Relaxed crystal structures

Zn2GeSiAs4 (I-4), relaxed in r2SCAN+rVV10:
{"group": "I-4", "cell": {"a": 5.619, "c": 11.021}, "sites": [["Zn", "2a", 0, 0, 0], ["Zn", "2c", 0, 0.5, 0.25], ["Ge", "2b", 0, 0, 0.5], ["Si", "2d", 0, 0.5, 0.75], ["As", "8g", 0.2435, 0.2558, 0.6275]]}

Sr2GeSiAs4 (I-4), relaxed in r2SCAN+rVV10:
{"group": "I-4", "cell": {"a": 7.147, "c": 8.03}, "sites": [["Sr", "2a", 0, 0, 0], ["Sr", "2c", 0, 0.5, 0.25], ["Ge", "2b", 0, 0, 0.5], ["Si", "2d", 0, 0.5, 0.75], ["As", "8g", 0.1685, 0.2543, 0.6307]]}

Cd2SiCAs4 (I-4), relaxed in r2SCAN+rVV10:
{"group": "I-4", "cell": {"a": 5.801, "c": 9.939}, "sites": [["Cd", "2a", 0, 0, 0], ["Cd", "2c", 0, 0.5, 0.25], ["C", "2b", 0, 0, 0.5], ["Si", "2d", 0, 0.5, 0.75], ["As", "8g", 0.1856, 0.2194, 0.6151]]}
